Relaxed structures: Fm-3m MgS(100) on Fm-3m SrO(100)

5 cells of MgS(100) on 5 of SrO(100), with [03-1] along [01-3]; the film is strained by −0.6% and −0.6% in the plane and +0.6% along its normal. The learned potential PET-MAD placed the film on the substrate, for up to three pairs of terminations. DFT then relaxed up to 6 Å on each side of the interface, with the rest of the substrate held and the rest of the film rigid, and the same atoms of each slab alone.

The interface (35 Mg, 35 O, 35 S and 35 Sr atoms), relaxed in r2SCAN+rVV10:
140
Lattice="3.6408 7.2816 0 -7.2816 3.6408 0 0 0 48" pbc="T T F"
Sr 0 0 6.805
Sr -3.641 3.641 6.805
Sr 0 3.641 6.805
Sr -3.641 7.282 6.805
Sr 0 7.282 6.805
O -1.821 1.816 6.875
O -5.462 5.457 6.875
O -1.822 5.457 6.875
O 1.819 5.457 6.875
O -1.822 9.098 6.875
O -0.001 0.001 9.356
Sr -1.82 1.822 9.355
O -3.642 3.642 9.356
O -0.001 3.642 9.356
Sr -5.461 5.463 9.355
Sr -1.82 5.463 9.355
Sr 1.821 5.463 9.355
O -3.642 7.283 9.356
O -0.001 7.283 9.356
Sr -1.82 9.104 9.355
Sr 0 0 11.936
O -1.82 1.82 11.936
Sr -3.641 3.641 11.936
Sr 0 3.641 11.936
O -5.461 5.461 11.936
O -1.82 5.461 11.936
O 1.82 5.461 11.936
Sr -3.641 7.282 11.936
Sr 0 7.282 11.936
O -1.82 9.102 11.936
O 0 0 14.51
Sr -1.82 1.82 14.51
O -3.641 3.641 14.51
O 0 3.641 14.51
Sr -5.461 5.461 14.51
Sr -1.82 5.461 14.51
Sr 1.82 5.461 14.51
O -3.641 7.282 14.51
O 0 7.282 14.51
Sr -1.82 9.102 14.51
Sr 0 0 17.085
O -1.82 1.82 17.085
Sr -3.641 3.641 17.085
Sr 0 3.641 17.085
O -5.461 5.461 17.085
O -1.82 5.461 17.085
O 1.82 5.461 17.085
Sr -3.641 7.282 17.085
Sr 0 7.282 17.085
O -1.82 9.102 17.085
Sr -5.46 5.459 19.625
O 0.001 7.279 19.633
Sr -1.829 1.813 19.652
O 0.034 3.603 19.703
O -7.247 3.672 19.701
O -3.673 3.674 19.7
Sr -1.811 5.465 19.652
Sr 1.815 5.468 19.652
O -3.676 7.246 19.701
Sr -1.814 9.091 19.651
O -1.846 1.831 22.077
O -1.792 5.445 22.076
O 1.836 5.483 22.079
O -1.833 9.07 22.074
Sr -3.597 3.615 22.236
Sr -0.041 3.659 22.236
Sr -3.618 7.321 22.237
Sr 0.001 7.277 22.234
Sr -3.662 10.877 22.236
O -5.459 5.449 22.725
Mg -5.456 5.436 24.697
S -0.72 2.151 25.405
S -2.905 5.055 25.402
S 0.008 7.245 25.429
S -5.085 7.974 25.404
S -2.181 10.158 25.403
Mg -3.243 2.506 25.688
Mg -0.383 4.703 25.694
Mg 2.551 6.853 25.69
Mg -2.534 7.634 25.692
Mg -0.654 2.135 28.062
S -3.249 2.5 28.145
Mg -5.806 2.942 28.06
S -0.376 4.706 28.147
Mg -2.971 5.069 28.062
S 2.546 6.86 28.146
Mg 0.008 7.245 28.129
S -2.53 7.628 28.147
Mg -5.1 7.906 28.063
S -5.453 5.424 28.173
S -0.72 2.145 30.735
Mg -3.268 2.51 30.735
Mg -0.356 4.694 30.735
S -2.904 5.058 30.735
Mg -5.453 5.422 30.735
Mg 2.557 6.878 30.735
S 0.008 7.242 30.735
Mg -2.54 7.607 30.735
S -5.089 7.971 30.735
S -2.176 10.155 30.735
Mg -0.72 2.145 33.34
S -3.268 2.51 33.34
S -0.356 4.694 33.34
Mg -2.904 5.058 33.34
S -5.453 5.422 33.34
S 2.557 6.878 33.34
Mg 0.008 7.242 33.34
S -2.54 7.607 33.34
Mg -5.089 7.971 33.34
Mg -2.176 10.155 33.34
S -0.72 2.145 35.945
Mg -3.268 2.51 35.945
Mg -0.356 4.694 35.945
S -2.904 5.058 35.945
Mg -5.453 5.422 35.945
Mg 2.557 6.878 35.945
S 0.008 7.242 35.945
Mg -2.54 7.607 35.945
S -5.089 7.971 35.945
S -2.176 10.155 35.945
S -3.269 2.506 38.517
S -0.356 4.691 38.517
S -5.453 5.419 38.517
S 2.557 6.875 38.517
S -2.541 7.603 38.517
Mg -0.72 2.144 38.599
Mg -2.904 5.056 38.599
Mg 0.009 7.241 38.599
Mg -5.088 7.969 38.599
Mg -2.176 10.153 38.599
Mg -3.27 2.507 41.032
Mg -0.357 4.692 41.032
Mg -5.454 5.42 41.032
Mg 2.555 6.876 41.032
Mg -2.542 7.604 41.032
S -0.72 2.141 41.217
S -2.905 5.054 41.217
S 0.008 7.239 41.217
S -5.089 7.967 41.217
S -2.177 10.151 41.217

The strained slab of Fm-3m MgS(100) alone (35 Mg and 35 S atoms), relaxed in r2SCAN+rVV10:
70
Lattice="3.6408 7.2816 0 -7.2816 3.6408 0 0 0 28.8" pbc="T T F"
S -0.718 2.137 6.51
S -2.903 5.05 6.51
S 0.01 7.234 6.51
S -5.087 7.962 6.51
S -2.175 10.147 6.51
Mg -3.267 2.501 6.699
Mg -0.354 4.686 6.699
Mg -5.451 5.414 6.699
Mg 2.558 6.87 6.699
Mg -2.539 7.598 6.699
Mg -0.718 2.137 9.144
Mg -2.903 5.05 9.144
Mg 0.01 7.235 9.144
Mg -5.087 7.963 9.144
Mg -2.174 10.147 9.144
S -3.267 2.502 9.209
S -0.354 4.686 9.209
S -5.451 5.414 9.209
S 2.559 6.87 9.209
S -2.538 7.599 9.209
S -0.718 2.139 11.795
Mg -3.267 2.503 11.795
Mg -0.354 4.687 11.795
S -2.903 5.051 11.795
Mg -5.451 5.415 11.795
Mg 2.559 6.872 11.795
S 0.01 7.236 11.795
Mg -2.538 7.6 11.795
S -5.087 7.964 11.795
S -2.174 10.148 11.795
Mg -0.718 2.139 14.4
S -3.267 2.503 14.4
S -0.354 4.687 14.4
Mg -2.903 5.051 14.4
S -5.451 5.415 14.4
S 2.559 6.872 14.4
Mg 0.01 7.236 14.4
S -2.538 7.6 14.4
Mg -5.087 7.964 14.4
Mg -2.174 10.148 14.4
S -0.718 2.139 17.005
Mg -3.267 2.503 17.005
Mg -0.354 4.687 17.005
S -2.903 5.051 17.005
Mg -5.451 5.415 17.005
Mg 2.559 6.872 17.005
S 0.01 7.236 17.005
Mg -2.538 7.6 17.005
S -5.087 7.964 17.005
S -2.174 10.148 17.005
S -3.267 2.499 19.577
S -0.354 4.684 19.577
S -5.451 5.412 19.577
S 2.558 6.868 19.577
S -2.539 7.597 19.577
Mg -0.718 2.137 19.659
Mg -2.902 5.05 19.659
Mg 0.011 7.234 19.659
Mg -5.087 7.962 19.659
Mg -2.174 10.147 19.659
Mg -3.268 2.501 22.092
Mg -0.355 4.685 22.092
Mg -5.452 5.413 22.092
Mg 2.557 6.87 22.092
Mg -2.54 7.598 22.092
S -0.719 2.135 22.278
S -2.903 5.047 22.278
S 0.01 7.232 22.278
S -5.088 7.96 22.278
S -2.175 10.145 22.278
